Relaxed structures from a DFT study of an O vacancy near the interface of amorphous SiO2 on β-Ga2O3(-201)

They can include metastable forms and reference structures, such as a clean host or a free molecule. Learned potentials proposed many of the starting structures, and made any amorphous part.

A periodic cell (Ga60O155Si33, charge +1, net moment 1 μB), relaxed in r2SCAN:
248
Lattice="10.5862 0 0 0.3246 10.5813 0 0 0 27.0751" pbc="T T T"
Ga 8.012 0.59 0.355
Ga 4.115 6.826 0.39
Ga 10.293 2.902 0.62
Ga 1.796 4.759 0.688
O 9.789 1.126 0.819
O 3.536 5.155 0.91
O 5.854 7.176 0.916
O 8.077 9.392 0.863
O 9.017 6.594 1.072
O 2.065 0.37 1.215
O 1.437 3.046 1.156
O 10.801 8.914 1.238
Ga 6.403 8.85 1.294
O 6.954 1.648 1.371
O 6.322 4.484 1.444
O 3.034 8.011 1.38
O 5.138 10.111 1.447
O 4.127 2.38 1.457
O 9.092 3.889 1.53
O 0.839 6.003 1.628
Ga 4.594 4.074 2.22
Ga 9.063 8.443 2.228
Ga 0.167 0.09 2.261
Ga 5.332 1.206 2.289
Ga 7.471 3.237 2.259
Ga 6.617 6.109 2.323
Ga 2.497 2.092 2.409
Ga 1.472 7.556 2.425
Ga 3.544 9.613 2.385
Ga 9.72 5.465 2.528
O 7.24 8.001 2.959
O 9.541 10.049 3.226
O 0.813 1.513 3.316
O 1.734 9.318 3.307
O 3.518 0.726 3.431
O 5.811 2.864 3.421
O 3.025 3.65 3.424
O 7.994 5.326 3.43
O 5.117 5.671 3.388
O 10.101 7.296 3.394
O 6.374 0.099 3.589
O 8.55 2.284 3.613
O 4.564 8.543 3.64
O 0.159 4.38 3.703
O 2.336 6.522 3.755
Ga 8.047 0.604 4.115
Ga 10.246 2.681 4.166
Ga 1.875 4.802 4.207
Ga 4.062 6.877 4.215
Ga 6.229 9.038 4.223
Ga 5.618 3.073 5.22
Ga 1.569 9.418 5.186
Ga 3.446 0.916 5.269
Ga 7.803 5.221 5.261
Ga 9.959 7.322 5.251
O 7.298 3.556 5.844
O 1.048 7.773 5.84
O 3.234 9.831 5.842
O 5.114 1.409 5.861
O 9.487 5.656 5.882
O 8.743 8.519 5.935
O 0.081 0.032 5.962
O 7.91 0.714 5.999
O 2.285 2.12 6.042
O 10.115 2.806 6.036
O 4.452 4.243 6.026
O 6.609 6.416 5.988
O 6.03 9.171 6.048
O 1.687 4.901 6.066
O 3.86 7.03 6.062
Ga 0.731 1.537 7.028
Ga 8.333 2.444 7.014
Ga 2.924 3.637 7.05
Ga 5.067 5.788 7.017
Ga 2.099 6.659 7.017
Ga 7.216 7.941 7.044
Ga 9.419 10.033 6.965
Ga 6.121 0.352 7.081
Ga 10.539 4.53 7.066
Ga 4.253 8.793 7.087
O 9.539 1.193 8.018
O 3.283 5.388 8.028
O 5.457 7.54 8.048
O 7.643 9.677 8.037
O 6.822 1.854 8.142
O 1.124 3.285 8.114
O 8.97 3.942 8.126
O 0.587 6.061 8.136
O 2.721 8.149 8.125
O 4.889 10.338 8.116
O 8.271 6.859 8.234
O 10.438 8.965 8.212
O 1.728 0.48 8.31
O 6.071 4.723 8.268
O 3.931 2.617 8.376
Ga 7.769 5.178 8.735
Ga 9.971 7.284 8.761
Ga 1.55 9.376 8.818
Ga 5.637 3.042 8.904
Ga 3.407 0.934 8.96
Ga 9.406 1.266 9.841
Ga 3.076 5.468 9.823
Ga 5.212 7.693 9.89
Ga 7.421 9.818 9.889
Ga 0.953 3.368 9.972
O 4.732 5.986 10.417
O 6.939 8.104 10.361
O 9.151 10.216 10.392
O 0.444 1.715 10.567
O 2.6 3.865 10.612
O 7.608 5.266 10.62
O 9.838 7.317 10.629
O 4.152 8.918 10.694
O 1.335 9.348 10.666
O 5.972 0.319 10.831
O 3.158 1.147 10.791
O 5.728 3.212 10.78
O 10.32 4.491 10.885
O 2.098 6.537 11.02
O 8.419 2.213 11.231
Ga 7.909 7.056 11.539
Ga 8.651 4.086 11.62
Ga 10.22 9.13 11.564
Ga 5.709 4.925 11.65
Ga 0.291 6.139 11.729
Ga 2.671 8.418 11.791
Ga 1.493 0.695 11.885
Ga 6.415 1.789 11.954
Ga 3.525 2.726 11.991
Ga 4.689 10.395 11.983
O 8.631 8.618 12.437
O 10.406 0.113 12.64
O 6.346 6.403 12.569
O 4.186 4.384 12.711
Ga 2.929 5.696 12.711
O 2.944 10.044 12.718
O 4.769 1.565 12.793
O 9.034 5.977 12.794
O 0.798 7.883 12.813
Ga 9.114 1.309 12.854
O 1.871 2.32 12.953
O 7.265 3.646 13.024
O 1.221 5.149 13.072
O 3.607 7.315 13.061
O 5.662 9.264 13.241
O 7.464 0.694 13.323
Ga 7.443 9.438 13.537
O 9.572 2.978 13.775
Ga 5.362 7.478 13.779
Ga 0.86 3.527 13.869
Si 8.537 6.575 14.311
Si 8.112 3.623 14.432
Si 0.687 7.915 14.445
O 7.366 7.696 14.496
O 9.811 7.386 14.88
O 0.986 9.419 14.947
O 8.251 5.117 15.047
O 1.647 6.847 15.2
O 7.616 2.523 15.512
O 4.872 6.976 15.475
O 9.218 0.342 15.599
O 0.812 4.205 15.558
Si 0.469 10.469 16.033
O 1.052 1.28 16.15
Si 1.123 5.657 16.17
Si 8.066 1.217 16.38
O 3.208 3.012 16.55
Si 4.9 7.81 16.812
O 3.892 9.12 16.842
O 6.836 0.291 16.885
Si 2.157 1.91 17.12
O 10.495 6.122 17.132
O 2.382 5.484 17.195
O 6.408 8.367 17.174
O 0.571 9.737 17.444
O 8.877 1.749 17.664
Si 3.006 4.138 17.704
O 2.985 0.877 17.953
Si 6.74 9.717 17.993
O 4.348 7.008 18.125
Si 3.792 9.943 18.235
O 8.244 4.223 18.335
O 1.699 3.113 18.379
O 4.166 4.428 18.747
Si 10.423 6.397 18.713
O 5.33 10.065 18.781
Si 8.533 2.733 18.879
Si 0.967 9.252 18.934
O 7.978 9.522 19.026
O 8.883 6.592 19.145
O 0.676 7.688 19.129
Si 4.752 5.913 19.208
O 6.344 5.876 19.192
O 2.566 9.416 19.172
Si 7.839 5.394 19.392
O 0.49 5.134 19.505
O 7.19 2.239 19.628
O 9.931 2.721 19.727
Si 0.696 3.574 19.749
O 10.515 10.106 19.853
Si 8.969 9.772 20.299
O 4.155 6.227 20.66
O 7.997 4.769 20.862
O 5.391 0.964 21.146
Si 6.9 1.547 21.082
O 1.51 3.325 21.073
O 8.023 0.401 21.156
O 9.118 8.519 21.309
O 3.26 10.335 21.713
Si 4.118 0.828 22.146
O 7.184 2.653 22.223
Si 7.238 4.272 22.21
O 5.708 4.791 22.221
Si 4.373 5.71 22.19
O 3.493 2.302 22.302
Si 2.351 3.41 22.468
O 3.065 4.845 22.613
O 0.893 8.793 22.56
Si 9.831 8.605 22.774
Si 2.159 9.8 22.847
O 4.559 6.986 23.135
O 1.179 0.598 23.349
O 8.158 4.837 23.39
O 9.369 7.253 23.54
O 9.223 9.929 23.492
O 4.699 0.406 23.589
O 1.352 3.127 23.724
O 3.109 9.233 24.017
Si 8.287 6.224 24.221
Si 0.807 1.748 24.396
O 6.803 6.799 24.351
O 9.802 1.606 24.631
Si 5.273 7.242 24.59
Si 4.416 9.967 24.678
Si 8.946 0.211 24.859
O 5.474 8.813 24.987
O 7.629 0.653 25.643
O 8.757 5.838 25.688
O 4.326 6.581 25.687
O 1.471 1.51 25.868
O 9.983 9.729 25.874
O 3.691 0.181 26.027
O 0.296 7.258 26.286
O 1.857 9.427 26.31
Si 2.208 0.277 26.654
O 0.183 4.642 26.683
Si 0.426 8.811 26.668
Si 9.875 6.07 26.806

A periodic cell (Ga60O155Si33), relaxed in r2SCAN:
248
Lattice="10.5862 0 0 0.3246 10.5813 0 0 0 27.0751" pbc="T T T"
Ga 4.109 6.859 0.319
Ga 8.017 0.6 0.394
Ga 10.291 2.886 0.632
Ga 1.779 4.772 0.68
O 3.534 5.176 0.842
O 9.806 1.106 0.855
O 5.844 7.183 0.905
O 8.073 9.398 0.907
O 8.973 6.514 1.04
O 1.45 3.037 1.124
O 2.084 0.321 1.244
Ga 6.397 8.847 1.326
O 10.769 8.878 1.273
O 6.967 1.645 1.434
O 3.058 8.008 1.412
O 4.14 2.384 1.484
O 6.319 4.477 1.458
O 5.158 10.12 1.532
O 9.101 3.85 1.579
O 0.861 5.983 1.69
Ga 4.581 4.098 2.213
Ga 0.184 0.082 2.286
Ga 7.469 3.246 2.314
Ga 6.615 6.109 2.317
Ga 9.058 8.472 2.287
Ga 5.34 1.22 2.352
Ga 2.499 2.104 2.412
Ga 1.494 7.551 2.439
Ga 3.551 9.614 2.431
Ga 9.723 5.46 2.521
O 7.23 8.001 2.983
O 0.822 1.528 3.324
O 1.732 9.317 3.341
O 9.555 10.062 3.274
O 3.009 3.685 3.407
O 7.984 5.313 3.441
O 5.109 5.685 3.385
O 10.07 7.288 3.415
O 3.52 0.751 3.471
O 5.809 2.882 3.465
O 6.392 0.105 3.65
O 8.558 2.289 3.67
O 0.158 4.39 3.738
O 4.566 8.546 3.691
O 2.342 6.542 3.802
Ga 8.062 0.612 4.173
Ga 10.259 2.69 4.197
Ga 1.872 4.822 4.239
Ga 4.073 6.875 4.261
Ga 6.229 9.045 4.264
Ga 1.587 9.419 5.231
Ga 3.46 0.939 5.313
Ga 5.63 3.091 5.27
Ga 7.81 5.234 5.28
Ga 9.974 7.324 5.283
O 5.137 1.419 5.893
O 7.32 3.566 5.871
O 9.496 5.656 5.894
O 1.062 7.775 5.869
O 3.259 9.844 5.862
O 0.104 0.043 6.006
O 6.622 6.43 6.016
O 8.767 8.533 5.972
O 7.935 0.728 6.052
O 2.311 2.149 6.09
O 10.144 2.814 6.072
O 4.467 4.263 6.077
O 1.714 4.913 6.105
O 3.883 7.034 6.108
O 6.053 9.18 6.089
Ga 9.443 10.043 7.021
Ga 6.141 0.376 7.133
Ga 0.758 1.556 7.074
Ga 8.351 2.464 7.059
Ga 2.943 3.67 7.131
Ga 10.558 4.546 7.098
Ga 5.082 5.803 7.088
Ga 2.122 6.666 7.087
Ga 7.241 7.95 7.085
Ga 4.276 8.81 7.127
O 9.562 1.216 8.064
O 3.304 5.41 8.126
O 0.578 6.079 8.132
O 5.492 7.557 8.091
O 2.733 8.195 8.123
O 7.667 9.7 8.079
O 4.907 10.36 8.14
O 6.837 1.887 8.18
O 1.154 3.31 8.167
O 9 3.955 8.153
O 1.762 0.492 8.328
O 6.124 4.729 8.29
O 8.307 6.868 8.26
O 10.464 8.974 8.258
O 3.974 2.62 8.409
Ga 7.811 5.191 8.792
Ga 10.001 7.295 8.83
Ga 1.575 9.395 8.87
Ga 3.431 0.95 9.007
Ga 5.66 3.076 8.977
Ga 9.461 1.294 9.889
Ga 5.303 7.689 9.949
Ga 7.46 9.857 9.943
Ga 1.041 3.388 10.041
Ga 3.136 5.534 9.981
O 4.841 5.978 10.439
O 7.023 8.132 10.405
O 9.189 10.249 10.431
O 0.505 1.732 10.576
O 2.696 3.871 10.646
O 7.73 5.283 10.651
O 9.885 7.313 10.683
O 4.215 8.915 10.703
O 1.374 9.435 10.707
O 6.004 0.402 10.816
O 3.18 1.142 10.827
O 5.765 3.276 10.833
O 2.031 6.762 10.766
O 10.446 4.513 10.986
O 8.491 2.285 11.229
Ga 8.03 7.054 11.559
Ga 10.28 9.142 11.601
Ga 8.75 4.153 11.727
Ga 5.689 4.954 11.789
Ga 0.539 6.158 11.769
Ga 2.741 8.322 11.788
Ga 1.541 0.653 11.906
Ga 6.426 1.855 12.002
Ga 4.704 10.435 11.975
Ga 3.514 2.813 12.119
O 8.711 8.633 12.483
O 6.446 6.436 12.587
O 10.433 0.153 12.652
O 2.991 9.976 12.723
Ga 9.156 1.362 12.843
O 4.77 1.592 12.805
O 0.8 7.876 12.838
O 4.252 4.402 12.883
O 9.088 5.95 12.855
O 1.857 2.319 12.969
O 7.245 3.633 13.04
O 3.723 7.201 12.982
O 1.494 5.147 13.074
O 5.76 9.339 13.183
O 7.511 0.732 13.286
Ga 7.53 9.48 13.559
O 9.559 3.057 13.689
Ga 5.449 7.585 13.718
Ga 3.178 5.664 13.791
Ga 0.878 3.577 13.872
Si 8.547 6.557 14.357
Si 8.083 3.622 14.466
O 7.42 7.743 14.507
Si 0.649 7.93 14.478
O 0.895 9.442 14.937
O 9.839 7.292 14.989
O 8.166 5.119 15.071
O 1.709 6.923 15.148
O 4.801 7.216 15.371
O 7.709 2.472 15.516
O 0.558 4.337 15.482
O 3.079 5.103 15.648
O 9.115 0.208 15.686
Si 1.499 5.529 16.025
Si 0.374 10.344 16.166
Si 8.027 1.169 16.445
O 0.916 1.089 16.461
O 2.828 2.868 16.488
Si 4.195 3.872 16.49
Si 4.772 7.99 16.753
O 3.826 9.341 16.819
O 6.717 0.344 16.905
O 6.3 8.453 17.138
Si 1.92 1.97 17.423
O 0.901 5.967 17.44
O 0.391 9.344 17.425
O 8.806 1.638 17.769
O 4.138 7.111 17.964
Si 6.633 9.764 18.013
O 4.104 4.517 18.089
O 2.932 1.016 18.229
O 8.056 4.092 18.161
Si 3.702 10.066 18.279
O 1.083 2.811 18.524
O 8.997 6.419 18.642
O 6.306 5.994 18.706
Si 4.683 5.841 18.805
Si 10.618 6.247 18.782
O 5.248 10.073 18.844
Si 8.317 2.683 18.889
Si 7.762 5.429 19.035
Si 0.884 9.126 18.957
O 7.891 9.52 19.017
O 2.472 9.38 19.119
O 0.6 7.609 19.41
O 6.914 2.187 19.542
O 0.313 5.019 19.771
O 10.456 10.091 19.8
Si 0.406 3.412 19.857
O 9.504 2.78 19.976
Si 8.91 9.806 20.255
O 4.222 5.989 20.363
O 7.758 4.991 20.597
Si 6.835 1.56 21.045
O 8.012 0.468 21.092
O 1.166 3.117 21.229
O 5.399 0.865 21.295
O 9.011 8.581 21.315
O 3.219 10.302 21.71
Si 4.307 5.628 21.944
Si 7.196 4.371 21.987
Si 4.025 0.854 22.141
O 3.433 2.336 22.081
O 7.219 2.75 22.065
O 5.637 4.739 22.181
Si 2.25 3.379 22.385
O 2.946 4.835 22.365
O 0.809 8.816 22.535
Si 9.749 8.684 22.76
Si 2.088 9.8 22.818
O 4.457 6.905 22.937
O 8.184 4.954 23.122
O 1.124 0.61 23.316
O 9.226 10.042 23.501
O 9.253 7.375 23.58
O 4.404 0.596 23.696
O 1.493 3.108 23.822
O 2.995 9.212 24.02
Si 8.215 6.228 24.115
O 6.687 6.661 24.301
Si 0.901 1.729 24.435
Si 5.182 7.227 24.374
O 5.494 8.82 24.567
Si 4.342 9.923 24.619
O 9.903 1.631 24.787
Si 8.978 0.262 24.9
O 8.711 5.762 25.57
O 4.246 6.76 25.594
O 7.663 0.723 25.686
O 1.639 1.393 25.853
O 9.938 9.712 25.901
O 4.07 10.449 26.131
O 10.792 7.223 26.291
O 1.808 9.337 26.363
Si 2.253 0.138 26.686
O 10.721 4.628 26.704
Si 9.771 6.02 26.736
Si 0.359 8.768 26.691

A periodic cell (Ga60O155Si33, charge +1, net moment 1 μB), relaxed in r2SCAN:
248
Lattice="10.5862 0 0 0.3246 10.5813 0 0 0 27.0751" pbc="T T T"
Ga 4.103 6.864 0.321
Ga 8.013 0.592 0.402
Ga 10.285 2.883 0.621
Ga 1.774 4.771 0.657
O 3.532 5.173 0.818
O 9.801 1.103 0.852
O 5.845 7.177 0.891
O 8.077 9.388 0.898
O 1.444 3.04 1.11
O 8.975 6.528 1.051
O 2.07 0.327 1.245
Ga 6.4 8.84 1.308
O 10.772 8.874 1.267
O 6.964 1.643 1.428
O 6.321 4.474 1.441
O 3.055 8.007 1.41
O 4.136 2.38 1.467
O 5.158 10.111 1.515
O 9.1 3.851 1.568
O 0.862 5.978 1.676
Ga 4.581 4.094 2.191
Ga 0.184 0.076 2.28
Ga 5.336 1.215 2.334
Ga 7.469 3.243 2.301
Ga 6.619 6.103 2.302
Ga 9.061 8.453 2.272
Ga 2.497 2.102 2.397
Ga 1.491 7.546 2.43
Ga 3.553 9.609 2.42
Ga 9.729 5.451 2.514
O 7.233 7.989 2.97
O 0.826 1.523 3.316
O 1.738 9.309 3.335
O 9.558 10.048 3.262
O 5.812 2.877 3.447
O 3.014 3.679 3.39
O 7.989 5.303 3.429
O 5.111 5.679 3.365
O 10.084 7.278 3.409
O 3.526 0.744 3.454
O 6.391 0.1 3.635
O 8.559 2.284 3.657
O 0.159 4.386 3.733
O 4.567 8.544 3.683
O 2.341 6.538 3.795
Ga 8.065 0.603 4.146
Ga 10.261 2.682 4.179
Ga 1.878 4.813 4.22
Ga 4.075 6.869 4.238
Ga 6.236 9.036 4.24
Ga 5.649 3.073 5.25
Ga 1.611 9.397 5.218
Ga 3.481 0.921 5.292
Ga 7.83 5.213 5.263
Ga 9.999 7.3 5.271
O 5.154 1.403 5.881
O 7.336 3.549 5.863
O 9.511 5.639 5.895
O 1.081 7.759 5.875
O 3.277 9.831 5.858
O 0.131 0.019 5.998
O 7.96 0.702 6.03
O 6.648 6.409 6.006
O 8.797 8.507 5.967
O 2.332 2.127 6.076
O 10.158 2.793 6.058
O 4.487 4.245 6.058
O 1.73 4.895 6.091
O 3.903 7.02 6.092
O 6.081 9.164 6.069
Ga 0.782 1.532 7.049
Ga 8.378 2.438 7.031
Ga 9.472 10.018 6.997
Ga 6.172 0.347 7.098
Ga 2.965 3.651 7.101
Ga 10.579 4.524 7.08
Ga 5.103 5.786 7.057
Ga 2.145 6.646 7.072
Ga 7.27 7.929 7.06
Ga 4.302 8.79 7.104
O 9.59 1.189 8.046
O 6.872 1.85 8.148
O 1.167 3.28 8.142
O 3.328 5.389 8.101
O 0.606 6.051 8.132
O 5.526 7.546 8.065
O 2.767 8.168 8.122
O 7.702 9.675 8.06
O 4.939 10.334 8.127
O 9.024 3.928 8.151
O 1.78 0.475 8.329
O 6.142 4.712 8.265
O 8.33 6.857 8.262
O 10.487 8.961 8.266
O 3.995 2.603 8.389
Ga 7.829 5.173 8.748
Ga 10.031 7.274 8.813
Ga 5.696 3.041 8.915
Ga 1.607 9.371 8.857
Ga 3.461 0.928 8.972
Ga 9.508 1.252 9.861
Ga 3.17 5.506 9.948
Ga 5.339 7.689 9.911
Ga 7.505 9.83 9.911
Ga 1.056 3.355 10.003
O 4.875 5.981 10.393
O 7.058 8.115 10.409
O 9.224 10.225 10.45
O 0.535 1.704 10.585
O 2.702 3.848 10.603
O 7.734 5.267 10.627
O 9.929 7.29 10.681
O 4.254 8.896 10.698
O 1.416 9.402 10.706
O 6.047 0.358 10.795
O 3.219 1.121 10.804
O 5.855 3.229 10.764
O 2.079 6.721 10.784
O 10.479 4.479 10.986
O 8.541 2.25 11.206
Ga 8.064 7.037 11.549
Ga 10.327 9.114 11.594
Ga 8.77 4.123 11.665
Ga 5.784 4.94 11.667
Ga 0.567 6.131 11.75
Ga 2.789 8.291 11.782
Ga 1.588 0.616 11.895
Ga 6.477 1.817 11.95
Ga 3.571 2.744 12.013
Ga 4.761 10.395 11.961
O 8.784 8.583 12.506
O 6.485 6.399 12.594
O 10.491 0.108 12.67
O 4.326 4.339 12.678
O 3.044 9.949 12.717
Ga 9.207 1.319 12.798
O 4.83 1.557 12.772
O 9.13 5.91 12.823
O 0.895 7.832 12.873
O 1.925 2.293 12.959
O 7.33 3.6 13
O 3.764 7.166 12.987
O 1.511 5.13 13.095
O 5.816 9.299 13.17
O 7.565 0.7 13.268
Ga 7.58 9.45 13.539
Ga 3.267 5.543 13.609
O 9.629 2.977 13.729
Ga 5.483 7.556 13.727
Ga 0.916 3.539 13.825
Si 8.592 6.512 14.322
Si 8.151 3.58 14.425
O 7.486 7.705 14.521
Si 0.735 7.872 14.502
O 8.227 5.072 15.046
O 9.933 7.165 14.963
O 0.889 9.387 15.004
O 3.778 4.892 15.265
O 1.77 6.851 15.282
O 4.797 7.39 15.395
O 7.668 2.476 15.489
O 0.608 4.29 15.485
O 9.094 0.209 15.751
Si 1.144 5.627 16.17
Si 0.344 10.313 16.208
O 0.888 1.069 16.512
Si 8.008 1.209 16.464
O 2.747 2.892 16.554
Si 3.296 4.385 16.669
Si 4.742 8.125 16.777
O 3.798 9.473 16.872
O 6.685 0.421 16.952
O 6.263 8.529 17.226
O 0.281 6.126 17.394
Si 1.814 1.972 17.503
O 0.356 9.346 17.486
O 8.764 1.772 17.765
O 4.051 7.221 17.971
O 4.031 4.66 18.073
Si 6.605 9.854 18.073
O 7.991 4.219 18.243
O 2.87 1.101 18.326
Si 3.67 10.15 18.353
O 1.004 2.908 18.533
O 6.188 6.061 18.767
Si 8.248 2.773 18.916
Si 4.588 6.001 18.869
Si 10.392 6.377 18.923
O 8.79 6.599 18.948
O 5.217 10.168 18.901
Si 0.852 9.181 19.023
O 7.873 9.614 19.053
Si 7.624 5.501 19.175
O 2.442 9.434 19.166
O 0.575 7.662 19.483
O 6.863 2.241 19.572
O 0.234 5.095 19.776
O 10.429 10.169 19.839
Si 0.323 3.49 19.892
O 9.433 2.851 20.007
Si 8.881 9.876 20.304
O 4.103 6.034 20.405
O 7.586 4.996 20.695
O 7.967 0.53 21.137
Si 6.77 1.599 21.076
O 1.105 3.194 21.241
O 5.331 0.906 21.288
O 8.989 8.626 21.325
O 3.169 10.354 21.712
Si 4.21 5.681 22.007
Si 3.964 0.914 22.146
O 3.367 2.398 22.064
O 7.107 2.763 22.134
Si 7.067 4.378 22.097
O 5.508 4.755 22.261
Si 2.182 3.426 22.416
O 2.843 4.9 22.412
O 0.785 8.835 22.542
Si 9.726 8.696 22.776
Si 2.049 9.839 22.829
O 4.404 6.98 22.946
O 8.094 4.948 23.194
O 1.065 0.646 23.307
O 9.192 10.046 23.512
O 9.232 7.366 23.56
O 4.349 0.675 23.699
O 1.431 3.133 23.841
O 2.969 9.272 24.025
Si 8.174 6.258 24.142
O 6.655 6.732 24.29
Si 0.845 1.746 24.448
Si 5.152 7.301 24.38
O 5.471 8.893 24.547
Si 4.316 9.991 24.621
O 9.849 1.648 24.795
Si 8.946 0.264 24.912
O 8.669 5.808 25.598
O 4.223 6.824 25.593
O 7.628 0.703 25.699
O 1.591 1.399 25.855
O 9.943 9.721 25.894
O 4.051 10.504 26.134
O 10.785 7.229 26.281
O 1.81 9.341 26.365
Si 2.229 0.155 26.688
O 10.704 4.635 26.687
Si 9.764 6.033 26.741
Si 0.359 8.772 26.686
